Relaxed surfaces of NO2 (R-3)

Miller indices refer to the conventional cell with roughly a = 5.1 Å, c = 18.9 Å. A slab's termination, or an adsorbate's site, needn't be the most stable one. Unless it was free, the lattice is the bulk crystal's, which may come from another functional.

A (01-15) slab (16 N and 32 O atoms), relaxed in r2SCAN+rVV10 with the first 24 atoms held:
48
Lattice="5.235 0 0 2.6175 9.682 0 0 0 22.781" pbc="T T F"
O 2.912 2.487 9.295
O 4.328 7.887 9.35
N 5.235 2.917 9.362
O 2.617 5.15 9.732
O 6.437 7.489 9.669
N 5.235 7.214 9.891
N 2.617 1.536 10.055
O 5.235 3.6 10.214
O 1.416 1.261 10.277
O 3.525 0.862 10.596
N 2.617 5.833 10.584
O 4.94 6.263 10.652
O 2.912 8.631 12.129
O 1.71 4.349 12.185
N 5.235 9.061 12.197
O 3.819 3.951 12.504
O 5.235 1.612 12.567
N 2.617 3.676 12.726
N 2.617 7.68 12.89
O 2.617 0.062 13.049
O 6.651 7.405 13.112
N 5.235 2.295 13.419
O 3.525 7.006 13.431
O 2.323 2.725 13.486
O 2.915 9.416 6.172
O 5.289 6.056 6.294
N 3.034 6.124 6.595
N 0.28 0.834 6.737
O 5.466 8.835 6.756
O 4.468 1.488 6.891
O 1.356 1.345 7.192
N 5.313 5.166 7.173
O 2.769 7.004 7.192
O 6.358 4.617 7.523
N 5.476 9.628 7.514
O 4.219 4.833 7.735
O 1.016 0.379 15.046
O 4.112 0.595 15.258
N 2.377 5.266 15.267
N 5.157 0.046 15.608
O 3.878 3.866 15.589
O 5.084 7.89 15.589
O 6.002 3.723 15.89
N 4.955 4.378 16.044
O 2.386 6.059 16.025
N 4.819 8.769 16.186
O 2.564 8.838 16.487
O 4.938 5.477 16.609

A (0001) slab (8 N and 16 O atoms), relaxed in r2SCAN+rVV10:
24
Lattice="5.235 0 0 -2.6175 4.5336 0 0 0 22.3965" pbc="T T F"
N 0 0 6.44
O 0.273 1.223 6.446
O -1.695 3.686 6.446
O 1.422 4.159 6.446
N 2.617 1.511 6.753
O 2.617 1.511 7.844
O 0 3.022 8.466
N 0 3.022 9.558
N 0 0 9.877
O 1.202 0.355 9.876
O 4.327 0.863 9.876
O 2.324 3.316 9.876
O 0.908 2.159 12.521
O -1.202 2.668 12.521
N 0 3.022 12.519
O 0.293 4.24 12.521
N 0 0 12.839
O 0 0 13.931
O 2.617 1.511 14.552
N 2.617 1.511 15.643
O -0.273 1.8 15.951
N 0 3.022 15.957
O 1.195 3.397 15.951
O -0.922 3.87 15.951

A (10-14) slab (16 N and 32 O atoms), relaxed in r2SCAN+rVV10 with the first 16 atoms held:
48
Lattice="5.235 0 0 0 8.555 0 0 0 25.4611" pbc="T T F"
O 2.323 1.015 10.78
N 0 5.45 11.038
N 0 0.995 11.215
O 2.912 5.429 11.473
O 0 0.223 11.986
N 2.617 6.289 12.336
O 4.328 2.748 12.515
O 1.416 6.54 12.585
O 1.202 3.108 12.876
O 3.525 6.9 12.946
N 0 3.359 13.125
O 2.617 0.87 13.475
O 4.94 4.219 13.988
N 2.617 0.098 14.246
N 2.617 4.199 14.423
O 0.295 0.078 14.681
O 1.944 5.302 5.909
N 0.775 5.254 6.275
O 3.874 3.05 6.45
N 4.034 2.167 7.19
O 3.92 1.012 7.255
O 0.55 5.575 7.46
O 1.284 2.424 7.765
N 2.583 6.226 7.761
O 3.119 5.502 8.413
O 4.561 2.807 8.726
N 0.68 2.905 8.704
O 1.572 7.978 9.505
O 1.143 3.481 9.662
O 3.709 8.217 9.816
N 2.53 0.025 10.024
O 0.041 6.047 10.13
O 2.577 3.601 15.331
N 0.087 1.068 15.437
O 4.143 1.431 15.645
O 1.474 6.167 15.799
O 1.045 1.67 15.956
O 3.291 6.841 16.736
N 1.937 6.743 16.758
O 4.733 4.146 17.048
N 0.035 3.422 17.7
O 1.334 7.224 17.696
O 2.067 4.073 18.001
O 3.932 0.081 18.206
N 3.819 7.481 18.271
O 3.978 6.598 19.011
N 1.843 4.394 19.186
O 0.674 4.346 19.552
